Relaxed surfaces of IrAsS (Pca21)

Miller indices refer to the conventional cell with roughly a = 5.8 Å, b = 5.8 Å, c = 5.8 Å. A slab's termination, or an adsorbate's site, needn't be the most stable one. Unless it was free, the lattice is the bulk crystal's, which may come from another functional.

A (010) slab (8 As, 8 Ir and 8 S atoms), relaxed in r2SCAN:
24
Lattice="5.807 0 0 0 5.8118 0 0 0 24.3747" pbc="T T F"
S 2.195 0.686 7.187
S 5.098 2.22 7.187
Ir 0.039 0.071 7.906
Ir 2.943 2.834 7.906
As 0.683 3.582 8.443
As 3.586 5.136 8.443
As 0.687 0.682 10.075
As 3.591 2.224 10.075
Ir 0.002 2.925 10.742
Ir 2.905 5.792 10.742
S 2.243 3.567 11.39
S 5.146 5.151 11.39
S 2.243 0.661 12.985
S 5.146 2.245 12.985
Ir 0.002 0.019 13.632
Ir 2.905 2.886 13.632
As 0.687 3.588 14.3
As 3.591 5.13 14.3
As 0.683 0.676 15.932
As 3.586 2.23 15.932
Ir 0.039 2.977 16.469
Ir 2.943 5.74 16.469
S 2.195 3.592 17.187
S 5.098 5.125 17.187
